Relaxed structures from a DFT study of these cases:
- tetrakis(dimethylamido)hafnium adsorbed on a full inhibitor layer of 1,2,4-triazole (bound by triazole + OH* → C2H2N3* + H2O; 4.2 per nm²) on amorphous HfO2 with 6.7 OH per nm²
- the reaction Hf(NMe2)4 → HfC8H24N4(H)* (in which the surface's O-H bond parts, with what it took from the surface in brackets; Hf(NMe2)4 = tetrakis(dimethylamido)hafnium) at a full inhibitor layer of 1,2,4-triazole (bound by triazole + OH* → C2H2N3* + H2O; 4.2 per nm²) on amorphous HfO2 with 6.7 OH per nm²
- the reaction [C2H2N3]* + Hf(NMe2)4 → NMe2* + [C2H2N3]Hf(NMe2)3* (Hf(NMe2)4 = tetrakis(dimethylamido)hafnium) at a full inhibitor layer of 1,2,4-triazole (bound by triazole + OH* → C2H2N3* + H2O; 4.2 per nm²) on amorphous HfO2 with 6.7 OH per nm²
- the reaction O-H* + Hf(NMe2)4 → O-Hf(NMe2)3* + HNMe2 (Hf(NMe2)4 = tetrakis(dimethylamido)hafnium) at a full inhibitor layer of 1,2,4-triazole (bound by triazole + OH* → C2H2N3* + H2O; 4.2 per nm²) on amorphous HfO2 with 6.7 OH per nm²
- tetrakis(dimethylamido)hafnium adsorbed on a full inhibitor layer of 1,2,4-triazole (bound by triazole + OH* → C2H2N3* + H2O; 4.2 per nm²), less one molecule per cell, on amorphous HfO2 with 6.7 OH per nm²
- the reaction O-H* + Hf(NMe2)4 → O-Hf(NMe2)3* + HNMe2 (Hf(NMe2)4 = tetrakis(dimethylamido)hafnium) at a full inhibitor layer of 1,2,4-triazole (bound by triazole + OH* → C2H2N3* + H2O; 4.2 per nm²), less one molecule per cell, on amorphous HfO2 with 6.7 OH per nm²
- the reaction [C2H2N3]* + Hf(NMe2)4 → NMe2* + [C2H2N3]Hf(NMe2)3* (Hf(NMe2)4 = tetrakis(dimethylamido)hafnium) at a full inhibitor layer of 1,2,4-triazole (bound by triazole + OH* → C2H2N3* + H2O; 4.2 per nm²), less one molecule per cell, on amorphous HfO2 with 6.7 OH per nm²
- the reaction Hf(NMe2)4 → HfC8H24N4(H)* (in which the surface's O-H bond parts, with what it took from the surface in brackets; Hf(NMe2)4 = tetrakis(dimethylamido)hafnium) at a full inhibitor layer of 1,2,4-triazole (bound by triazole + OH* → C2H2N3* + H2O; 4.2 per nm²), less one molecule per cell, on amorphous HfO2 with 6.7 OH per nm²

They can include metastable forms and reference structures, such as a clean host or a free molecule. Learned potentials proposed many of the starting structures, and made any amorphous part.

A slab (C16H42Hf29N16O59), relaxed in r2SCAN+rVV10 with the first 49 atoms held:
162
Lattice="11.0452 0 0 -0.3012 10.8186 0 0 0 32.5" pbc="T T F"
H 3.936 6.808 6
O 4.147 7.473 6.655
H 0.503 1.544 7.021
H 2.618 3.776 7.005
O 1.034 0.885 7.479
O 1.971 3.436 7.627
H 6.892 8.544 7.691
O 1.544 9.102 7.869
O 9.528 8.735 8.066
Hf 3.057 7.979 8.209
H 4.377 10.627 8.22
O 2.018 6.307 8.3
O 4.565 9.685 8.312
O 6.901 8.257 8.61
Hf -0.088 9.996 8.559
O 10.165 4.413 8.75
Hf 2.333 1.742 8.914
O 4.261 1.958 8.916
Hf 1.026 4.792 8.981
H 6.879 6.044 8.958
O 9.872 0.572 9.287
O 6.962 5.309 9.578
O 7.571 2.533 9.751
Hf 8.725 8.243 9.782
O 1.72 0.124 9.932
Hf 5.617 9.168 10.042
O 1.548 3.061 10.13
Hf 8.717 4.309 10.109
O 3.958 7.954 10.117
Hf 5.618 2.347 10.356
O 9.403 6.454 10.389
O 10.53 9.066 10.431
O 5.564 0.263 10.567
Hf 8.797 1.012 10.78
O 7.66 9.826 10.836
O 0.983 5.385 10.872
O 5.046 4.194 10.951
O 6.887 7.56 10.973
O 9.74 2.813 11.216
Hf 6.206 5.764 11.69
O 1.466 8.172 11.661
Hf 0.733 10.249 11.7
Hf -0.152 6.857 11.828
Hf 0.517 3.438 11.92
O 7.726 4.499 11.956
O 4.279 2.079 12.061
O 6.846 1.814 12.203
Hf 3.387 7.977 12.179
O 5.192 9.052 12.168
O 10.002 0.168 12.214
O 1.04 1.471 12.327
O 4.168 6.121 12.362
O 10.316 5.049 12.619
O 2.836 10.202 12.564
Hf 5.126 0.289 12.686
Hf 3.996 3.939 12.777
O 9.359 8.101 12.788
Hf 7.343 8.722 12.793
O 2.084 4.052 13.194
Hf 7.582 3.127 13.522
O 6.724 6.891 13.456
O 5.825 4.366 13.58
O 6.636 10.472 13.627
O 0.44 9.883 13.698
Hf 10.794 1.033 13.937
O 0.377 6.903 13.923
O -0.027 3.109 14.064
O 8.876 1.705 14.169
O 2.972 8.172 14.236
H 5.828 4.741 14.543
O 8.321 4.769 14.602
Hf 10.318 5.102 14.643
O 4.358 0.283 14.666
Hf 10.109 8.559 14.723
Hf 2.224 10.076 14.727
O 3.903 3.052 14.759
O 7.896 8.696 14.921
O 1.608 1.157 15.041
O 6.599 2.062 15.027
Hf 1.847 3.2 15.162
Hf 7.922 0.248 15.268
Hf 7.502 6.559 15.294
O 9.595 10.482 15.296
Hf 1.869 6.9 15.428
O 3.562 5.832 15.515
O 1.047 5.039 15.618
O 9.517 6.787 15.666
O 0.88 8.654 15.84
O 6.147 5.22 15.913
Hf 4.909 1.745 15.976
N 10.012 3.694 16.543
O 6.436 0.265 16.714
N 0.003 2.804 16.717
H 7.935 3.458 16.678
C 8.909 3.013 16.807
O 2.962 3.371 16.99
Hf 4.494 5.054 16.961
N 2.64 10.335 16.998
N 9.128 1.72 17.112
C 10.48 1.658 17.059
H 0.003 0.757 17.219
N 6.76 7.313 17.316
N 3.783 0.488 17.469
H 5.969 10.513 17.478
O 5.391 3.135 17.58
N 1.956 6.678 17.715
H 7.973 8.986 17.744
H 6.326 3.14 17.812
H 2.468 3.263 17.814
N 5.539 6.918 17.83
C 7.053 8.451 17.933
H 1.151 9.211 17.981
C 1.927 9.945 18.051
N 2.932 5.941 18.345
H 0.078 7.362 18.412
C 0.997 6.836 18.63
H 9.976 9.509 18.606
C 5.199 7.88 18.694
C 3.539 0.605 18.767
N 6.11 8.858 18.79
N 2.269 10.59 19.174
H 10.753 0.241 19.313
H 4.275 7.868 19.254
H 4.055 1.303 19.406
H 1.053 1.915 19.429
C 2.483 5.741 19.587
C 10.033 10.081 19.56
N 1.28 6.274 19.807
H 2.367 3.025 19.858
H 8.992 10.25 19.882
C 1.498 2.461 20.265
H 3.058 5.21 20.332
H 9.874 7.525 20.359
H 0.773 3.227 20.583
N -0.23 9.419 20.568
C 10.104 8.286 21.122
N 1.876 1.585 21.337
H 5.174 9.621 21.318
Hf 1.415 10.328 21.447
H 3.997 7.37 21.62
H 9.146 8.595 21.569
H 4.562 0.25 21.766
N 3.138 9.294 21.84
H 10.698 7.795 21.893
C 4.391 10.004 21.991
H 2.295 7.396 22.12
C 3.253 7.911 22.231
H 3.23 2.941 22.25
C 2.325 2.351 22.483
H 10.196 0.111 22.752
H 1.56 3.062 22.829
H 4.78 9.934 23.019
H 2.569 1.691 23.318
H 3.578 7.805 23.278
N 0.727 10.219 23.382
C 10.435 10.694 23.674
H 9.844 9.942 24.22
H 10.749 0.786 24.295
H 2.442 9.56 24.383
C 1.429 9.9 24.601
H 0.919 9.109 25.174
H 1.503 10.773 25.273

A slab (C16H42Hf29N16O59), relaxed in r2SCAN+rVV10 with the first 49 atoms held:
162
Lattice="11.0452 0 0 -0.3012 10.8186 0 0 0 32.5" pbc="T T F"
H 3.936 6.808 6
O 4.147 7.473 6.655
H 0.503 1.544 7.021
H 2.618 3.776 7.005
O 1.034 0.885 7.479
O 1.971 3.436 7.627
H 6.892 8.544 7.691
O 1.544 9.102 7.869
O 9.528 8.735 8.066
Hf 3.057 7.979 8.209
H 4.377 10.627 8.22
O 2.018 6.307 8.3
O 4.565 9.685 8.312
O 6.901 8.257 8.61
Hf -0.088 9.996 8.559
O 10.165 4.413 8.75
Hf 2.333 1.742 8.914
O 4.261 1.958 8.916
Hf 1.026 4.792 8.981
H 6.879 6.044 8.958
O 9.872 0.572 9.287
O 6.962 5.309 9.578
O 7.571 2.533 9.751
Hf 8.725 8.243 9.782
O 1.72 0.124 9.932
Hf 5.617 9.168 10.042
O 1.548 3.061 10.13
Hf 8.717 4.309 10.109
O 3.958 7.954 10.117
Hf 5.618 2.347 10.356
O 9.403 6.454 10.389
O 10.53 9.066 10.431
O 5.564 0.263 10.567
Hf 8.797 1.012 10.78
O 7.66 9.826 10.836
O 0.983 5.385 10.872
O 5.046 4.194 10.951
O 6.887 7.56 10.973
O 9.74 2.813 11.216
Hf 6.206 5.764 11.69
O 1.466 8.172 11.661
Hf 0.733 10.249 11.7
Hf -0.152 6.857 11.828
Hf 0.517 3.438 11.92
O 7.726 4.499 11.956
O 4.279 2.079 12.061
O 6.846 1.814 12.203
Hf 3.387 7.977 12.179
O 5.192 9.052 12.168
O 10.003 0.168 12.214
O 1.04 1.471 12.327
O 4.167 6.122 12.361
O 10.316 5.049 12.62
O 2.836 10.202 12.565
Hf 5.126 0.289 12.689
Hf 3.993 3.938 12.775
O 9.361 8.101 12.788
Hf 7.344 8.721 12.795
O 2.081 4.055 13.191
Hf 7.581 3.127 13.523
O 6.725 6.89 13.456
O 5.824 4.37 13.577
O 6.637 10.471 13.628
O 0.44 9.883 13.697
Hf 10.794 1.032 13.938
O 0.38 6.901 13.923
O -0.026 3.107 14.066
O 8.876 1.706 14.17
O 2.976 8.171 14.236
H 5.822 4.744 14.534
O 8.323 4.768 14.603
Hf 10.32 5.101 14.645
O 4.359 0.283 14.669
O 3.902 3.046 14.744
Hf 10.111 8.558 14.722
Hf 2.225 10.076 14.728
O 7.899 8.693 14.92
O 1.607 1.156 15.039
O 6.594 2.067 15.025
Hf 1.85 3.198 15.158
Hf 7.921 0.252 15.269
Hf 7.505 6.561 15.295
O 9.594 10.482 15.297
Hf 1.876 6.897 15.427
O 3.567 5.824 15.52
O 1.052 5.035 15.618
O 9.521 6.786 15.666
O 0.883 8.652 15.839
O 6.154 5.224 15.924
Hf 4.903 1.75 15.98
N 10.017 3.693 16.546
O 6.439 0.272 16.715
N 0.008 2.804 16.724
H 7.939 3.457 16.675
C 8.914 3.012 16.808
O 2.988 3.34 16.98
Hf 4.505 5.056 16.969
N 2.638 10.337 16.995
N 9.132 1.72 17.117
C 10.484 1.658 17.066
H 0.007 0.757 17.23
N 6.759 7.324 17.313
N 3.799 0.472 17.469
H 5.974 10.524 17.482
O 5.404 3.137 17.583
N 1.958 6.677 17.709
H 7.971 9.001 17.739
H 6.34 3.14 17.813
H 2.51 3.21 17.81
N 5.542 6.924 17.836
C 7.053 8.462 17.931
H 1.158 9.207 17.986
C 1.943 9.933 18.054
N 2.928 5.934 18.341
H 0.076 7.361 18.398
C 0.992 6.831 18.618
C 5.204 7.885 18.704
H 9.983 9.553 18.654
C 3.583 0.565 18.774
N 6.114 8.864 18.795
N 2.313 10.552 19.183
H 4.285 7.87 19.272
H 10.829 0.263 19.367
H 4.121 1.243 19.418
H 1.181 1.928 19.504
C 2.47 5.729 19.579
C 10.077 10.116 19.612
N 1.267 6.263 19.795
H 2.528 2.993 19.956
H 9.047 10.319 19.953
H 3.039 5.193 20.325
C 1.65 2.436 20.353
H 9.883 7.542 20.352
N -0.194 9.417 20.599
H 0.943 3.205 20.705
C 10.126 8.284 21.131
H 5.256 9.438 21.339
N 2.02 1.515 21.389
Hf 1.49 10.265 21.462
H 4.003 7.24 21.633
H 9.173 8.597 21.587
H 4.684 0.107 21.735
N 3.201 9.191 21.824
H 10.715 7.769 21.89
C 4.473 9.862 21.986
H 2.296 7.323 22.114
C 3.268 7.81 22.23
H 3.4 2.826 22.327
C 2.498 2.23 22.556
H 9.946 10.765 22.841
H 1.743 2.926 22.954
H 4.837 9.8 23.025
H 3.579 7.706 23.283
H 2.758 1.533 23.356
N 0.823 10.126 23.405
C 10.525 10.547 23.744
H 2.597 9.539 24.349
H 9.984 9.769 24.307
H 10.826 0.636 24.37
C 1.577 9.835 24.601
H 1.119 9.021 25.188
H 1.635 10.709 25.272

A slab (C8H18Hf28N12O59), relaxed in r2SCAN+rVV10 with the first 49 atoms held:
125
Lattice="11.0452 0 0 -0.3012 10.8186 0 0 0 27.5" pbc="T T F"
H 3.936 6.808 6
O 4.147 7.473 6.655
H 0.503 1.544 7.021
H 2.618 3.776 7.005
O 1.034 0.885 7.479
O 1.971 3.436 7.627
H 6.892 8.544 7.691
O 1.544 9.102 7.869
O 9.528 8.735 8.066
Hf 3.057 7.979 8.209
H 4.377 10.627 8.22
O 2.018 6.307 8.3
O 4.565 9.685 8.312
O 6.901 8.257 8.61
Hf -0.088 9.996 8.559
O 10.165 4.413 8.75
Hf 2.333 1.742 8.914
O 4.261 1.958 8.916
Hf 1.026 4.792 8.981
H 6.879 6.044 8.958
O 9.872 0.572 9.287
O 6.962 5.309 9.578
O 7.571 2.533 9.751
Hf 8.725 8.243 9.782
O 1.72 0.124 9.932
Hf 5.617 9.168 10.042
O 1.548 3.061 10.13
Hf 8.717 4.309 10.109
O 3.958 7.954 10.117
Hf 5.618 2.347 10.356
O 9.403 6.454 10.389
O 10.53 9.066 10.431
O 5.564 0.263 10.567
Hf 8.797 1.012 10.78
O 7.66 9.826 10.836
O 0.983 5.385 10.872
O 5.046 4.194 10.951
O 6.887 7.56 10.973
O 9.74 2.813 11.215
Hf 6.206 5.764 11.69
O 1.466 8.172 11.661
Hf 0.733 10.249 11.7
Hf -0.152 6.857 11.828
Hf 0.517 3.438 11.92
O 7.726 4.499 11.956
O 4.279 2.079 12.061
O 6.846 1.814 12.203
Hf 3.387 7.977 12.179
O 5.192 9.052 12.168
O 10 0.167 12.217
O 1.038 1.471 12.326
O 4.168 6.122 12.363
O 10.317 5.049 12.62
O 2.836 10.203 12.561
Hf 5.118 0.286 12.687
Hf 3.994 3.939 12.775
O 9.36 8.101 12.789
Hf 7.343 8.722 12.792
O 2.082 4.054 13.191
Hf 7.58 3.124 13.522
O 6.725 6.892 13.456
O 5.825 4.368 13.576
O 6.635 10.471 13.626
O 0.441 9.883 13.702
Hf 10.794 1.031 13.94
O 0.378 6.904 13.922
O -0.026 3.107 14.065
O 8.878 1.706 14.175
O 2.968 8.176 14.235
H 5.826 4.744 14.534
O 8.322 4.769 14.602
Hf 10.318 5.099 14.645
O 4.356 0.283 14.665
Hf 10.11 8.562 14.722
Hf 2.221 10.079 14.748
O 3.902 3.055 14.753
O 7.898 8.697 14.922
O 1.606 1.159 15.038
O 6.599 2.061 15.025
Hf 1.847 3.199 15.157
Hf 7.919 0.249 15.264
Hf 7.505 6.56 15.292
O 9.595 10.485 15.305
Hf 1.871 6.902 15.42
O 3.565 5.836 15.514
O 1.05 5.037 15.615
O 9.52 6.787 15.668
O 0.88 8.65 15.849
O 6.149 5.223 15.911
Hf 4.902 1.745 15.977
N 10.017 3.685 16.533
O 6.438 0.265 16.711
N 0.01 2.803 16.74
H 7.94 3.45 16.659
C 8.914 3.01 16.808
O 2.971 3.36 16.982
Hf 4.498 5.051 16.955
N 2.644 10.345 17.01
C 10.485 1.666 17.118
N 9.133 1.727 17.155
H 0.011 0.776 17.33
N 6.759 7.31 17.32
N 3.795 0.498 17.46
H 5.958 10.513 17.47
O 5.401 3.141 17.573
N 1.945 6.65 17.709
H 6.34 3.151 17.787
H 2.458 3.252 17.791
N 5.542 6.903 17.835
H 7.96 8.988 17.756
C 7.045 8.444 17.947
H 1.242 9.168 18.046
C 2.006 9.918 18.105
N 2.899 5.897 18.347
H 0.02 7.26 18.333
C 0.935 6.742 18.578
C 5.197 7.857 18.706
C 3.622 0.564 18.78
N 6.102 8.84 18.809
N 2.401 10.526 19.229
H 4.272 7.832 19.26
H 4.187 1.249 19.395
C 2.389 5.619 19.551
N 1.167 6.122 19.738
H 2.934 5.049 20.29

A slab (C16H42Hf29N16O59), relaxed in r2SCAN+rVV10 with the first 49 atoms held:
162
Lattice="11.0452 0 0 -0.3012 10.8186 0 0 0 32.5" pbc="T T F"
H 3.936 6.808 6
O 4.147 7.473 6.655
H 0.503 1.544 7.021
H 2.618 3.776 7.005
O 1.034 0.885 7.479
O 1.971 3.436 7.627
H 6.892 8.544 7.691
O 1.544 9.102 7.869
O 9.528 8.735 8.066
Hf 3.057 7.979 8.209
H 4.377 10.627 8.22
O 2.018 6.307 8.3
O 4.565 9.685 8.312
O 6.901 8.257 8.61
Hf -0.088 9.996 8.559
O 10.165 4.413 8.75
Hf 2.333 1.742 8.914
O 4.261 1.958 8.916
Hf 1.026 4.792 8.981
H 6.879 6.044 8.958
O 9.872 0.572 9.287
O 6.962 5.309 9.578
O 7.571 2.533 9.751
Hf 8.725 8.243 9.782
O 1.72 0.124 9.932
Hf 5.617 9.168 10.042
O 1.548 3.061 10.13
Hf 8.717 4.309 10.109
O 3.958 7.954 10.117
Hf 5.618 2.347 10.356
O 9.403 6.454 10.389
O 10.53 9.066 10.431
O 5.564 0.263 10.567
Hf 8.797 1.012 10.78
O 7.66 9.826 10.836
O 0.983 5.385 10.872
O 5.046 4.194 10.951
O 6.887 7.56 10.973
O 9.74 2.813 11.216
Hf 6.206 5.764 11.69
O 1.466 8.172 11.661
Hf 0.733 10.249 11.7
Hf -0.152 6.857 11.828
Hf 0.517 3.438 11.92
O 7.726 4.499 11.956
O 4.279 2.079 12.061
O 6.846 1.814 12.203
Hf 3.387 7.977 12.179
O 5.192 9.052 12.168
O 9.965 0.166 12.237
O 1.022 1.458 12.311
O 4.168 6.125 12.372
O 10.314 5.042 12.629
O 2.833 10.191 12.571
Hf 5.139 0.293 12.661
Hf 3.964 3.934 12.757
O 9.368 8.084 12.763
Hf 7.35 8.724 12.789
O 2.067 4.07 13.166
O 6.737 6.902 13.472
Hf 7.543 3.152 13.563
O 5.801 4.443 13.621
O 6.619 10.482 13.643
O 0.421 9.86 13.677
Hf 10.78 1.034 13.934
O 0.397 6.88 13.933
O -0.007 3.097 14.066
O 8.856 1.742 14.217
O 2.972 8.131 14.24
H 5.678 4.806 14.525
O 3.884 3.03 14.634
O 8.343 4.791 14.625
O 4.354 0.246 14.659
Hf 10.368 5.089 14.651
Hf 10.131 8.554 14.693
Hf 2.189 10.027 14.725
O 7.95 8.727 14.854
O 1.592 1.095 14.98
O 6.502 2.155 15.017
Hf 1.888 3.119 15.181
Hf 7.935 0.268 15.254
Hf 7.568 6.607 15.318
O 9.607 10.5 15.311
Hf 1.922 6.895 15.521
O 1.164 5.003 15.622
O 9.576 6.796 15.689
O 0.883 8.661 15.822
Hf 4.787 1.655 15.92
O 3.66 6.096 16.036
O 6.305 5.468 16.313
N 10.047 3.67 16.528
O 6.514 0.46 16.732
N 0.039 2.785 16.695
H 7.969 3.452 16.815
O 3.013 2.541 16.887
C 8.953 3.012 16.891
N 2.657 10.269 16.987
C 10.535 1.667 17.143
H 0.074 0.781 17.34
N 9.191 1.741 17.268
N 7.194 7.84 17.297
N 4.021 0.157 17.454
H 3.424 3.236 17.482
Hf 4.818 5.833 17.547
H 6.213 10.768 17.552
H 8.798 9.166 17.706
N 1.819 6.886 17.806
N 5.939 7.764 17.837
C 7.786 8.853 17.923
H 1.02 9.403 17.998
C 1.932 9.965 18.071
O 4.416 4.032 18.318
H 10.824 7.087 18.3
H 1.609 4.282 18.604
N 2.949 6.842 18.584
C 0.801 7.034 18.65
H 7.099 4.479 18.676
C 5.867 8.735 18.742
C 3.877 0.217 18.773
H 6.655 2.342 18.817
N 6.999 9.444 18.839
H 7.73 6.076 19.079
H 2.6 2.253 19.179
N 2.47 10.413 19.21
H 0.42 3.188 19.319
H 4.975 8.909 19.325
H 4.574 0.743 19.413
C 1.325 3.767 19.52
C 7.16 5.223 19.472
H 6.819 0.826 19.711
C 6.793 1.917 19.813
C 2.506 6.99 19.837
N 5.821 5.637 19.927
N 1.177 7.104 19.932
N 2.423 2.884 19.964
H 7.787 2.223 20.165
Hf 4.53 3.925 20.326
H 1.107 4.501 20.291
H 7.752 4.787 20.29
H 6.595 7.5 20.592
N 5.737 2.348 20.721
H 3.175 7.007 20.682
H 1.116 1.459 20.849
C 6.025 6.642 20.966
C 1.995 2.056 21.107
H 2.795 1.371 21.386
H 5.077 7.006 21.363
H 5.669 0.514 21.758
H 6.603 6.237 21.808
H 1.766 2.707 21.948
H 1.737 5.319 21.93
C 5.781 1.589 21.958
N 3.722 4.628 22.085
H 6.737 1.722 22.486
H 4.978 1.888 22.634
H 5.717 4.195 22.673
C 2.535 5.212 22.662
C 4.774 4.576 23.09
H 2.736 6.217 23.066
H 2.155 4.609 23.501
H 4.992 5.571 23.503
H 4.505 3.918 23.93

A slab (C14H35Hf29N15O59), relaxed in r2SCAN+rVV10 with the first 49 atoms held:
152
Lattice="11.0452 0 0 -0.3012 10.8186 0 0 0 32.5" pbc="T T F"
H 3.936 6.808 6
O 4.147 7.473 6.655
H 0.503 1.544 7.021
H 2.618 3.776 7.005
O 1.034 0.885 7.479
O 1.971 3.436 7.627
H 6.892 8.544 7.691
O 1.544 9.102 7.869
O 9.528 8.735 8.066
Hf 3.057 7.979 8.209
H 4.377 10.627 8.22
O 2.018 6.307 8.3
O 4.565 9.685 8.312
O 6.901 8.257 8.61
Hf -0.088 9.996 8.559
O 10.165 4.413 8.75
Hf 2.333 1.742 8.914
O 4.261 1.958 8.916
Hf 1.026 4.792 8.981
H 6.879 6.044 8.958
O 9.872 0.572 9.287
O 6.962 5.309 9.578
O 7.571 2.533 9.751
Hf 8.725 8.243 9.782
O 1.72 0.124 9.932
Hf 5.617 9.168 10.042
O 1.548 3.061 10.13
Hf 8.717 4.309 10.109
O 3.958 7.954 10.117
Hf 5.618 2.347 10.356
O 9.403 6.454 10.389
O 10.53 9.066 10.431
O 5.564 0.263 10.567
Hf 8.797 1.012 10.78
O 7.66 9.826 10.836
O 0.983 5.385 10.872
O 5.046 4.194 10.951
O 6.887 7.56 10.973
O 9.74 2.813 11.216
Hf 6.206 5.764 11.69
O 1.466 8.172 11.661
Hf 0.733 10.249 11.7
Hf -0.152 6.857 11.828
Hf 0.517 3.438 11.92
O 7.726 4.499 11.956
O 4.279 2.079 12.061
O 6.846 1.814 12.203
Hf 3.387 7.977 12.179
O 5.192 9.052 12.168
O 10.009 0.173 12.21
O 1.044 1.479 12.321
O 4.174 6.113 12.38
O 2.834 10.204 12.542
O 10.311 5.046 12.619
Hf 5.121 0.279 12.679
Hf 4.005 3.923 12.801
O 9.357 8.102 12.771
Hf 7.344 8.718 12.786
O 2.101 4.051 13.216
Hf 7.603 3.121 13.512
O 6.718 6.885 13.462
O 5.824 4.34 13.632
O 6.648 10.471 13.599
O 0.443 9.892 13.688
Hf 10.817 1.048 13.934
O 0.366 6.911 13.915
O -0.013 3.122 14.077
O 8.901 1.703 14.151
O 2.979 8.188 14.227
H 5.809 4.692 14.595
O 8.31 4.765 14.61
Hf 10.313 5.106 14.643
O 4.363 0.246 14.65
Hf 10.111 8.552 14.704
Hf 2.207 10.091 14.729
O 3.89 3.022 14.851
O 7.907 8.713 14.902
O 1.612 1.178 15.038
O 6.637 2.034 14.998
Hf 7.965 0.218 15.23
Hf 1.864 3.22 15.217
Hf 7.473 6.539 15.299
O 9.631 10.481 15.297
Hf 1.894 6.915 15.421
O 1.037 5.069 15.618
O 3.579 5.897 15.676
O 9.491 6.791 15.665
O 0.875 8.671 15.821
Hf 4.993 1.681 15.961
O 6.147 5.204 16.022
N 9.986 3.684 16.54
O 6.523 0.234 16.699
N -0.003 2.822 16.742
H 7.901 3.381 16.674
C 8.895 2.977 16.791
N 2.57 10.4 16.993
N 9.149 1.692 17.11
C 10.499 1.664 17.087
Hf 4.515 5.094 17.139
O 2.768 3.588 17.151
H 0.045 0.782 17.274
N 6.729 7.437 17.259
N 3.943 0.285 17.447
H 6.061 10.451 17.438
O 5.222 2.983 17.559
H 2.017 3.885 17.678
N 1.862 6.811 17.677
N 5.47 7.128 17.721
H 8.071 8.98 17.792
C 7.108 8.511 17.942
H 1.101 9.295 18.012
H -0.142 7.354 18.07
C 1.993 9.886 18.084
H 7.188 4.465 18.408
N 2.761 6.067 18.394
C 0.751 6.855 18.416
C 5.182 8.066 18.616
C 3.964 0.094 18.769
N 6.178 8.955 18.797
H 1.744 2.085 18.93
H 7.764 2.18 19.142
H 4.233 8.105 19.128
N 2.644 10.172 19.216
H 7.205 5.992 19.292
H 4.817 0.38 19.381
C 6.917 4.938 19.352
Hf 4.875 2.795 19.506
C 2.11 5.736 19.513
N 5.468 4.81 19.617
N 0.856 6.199 19.573
H 7.811 0.536 19.764
C 7.604 1.579 20.037
C 1.746 2.32 19.994
H 1.032 3.139 20.166
H 7.511 4.482 20.155
H 2.553 5.108 20.267
N 3.081 2.675 20.427
H 1.386 1.434 20.532
N 6.246 1.726 20.537
H 5.356 6.67 20.632
H 8.343 1.888 20.789
C 5.19 5.602 20.815
H 4.169 5.478 21.165
H 5.93 10.629 21.407
H 5.864 5.31 21.632
C 6.009 0.853 21.674
C 3.149 2.912 21.858
H 4.968 0.899 21.998
H 4.174 3.149 22.173
H 2.514 3.757 22.164
H 2.825 2.031 22.429
H 6.648 1.121 22.526
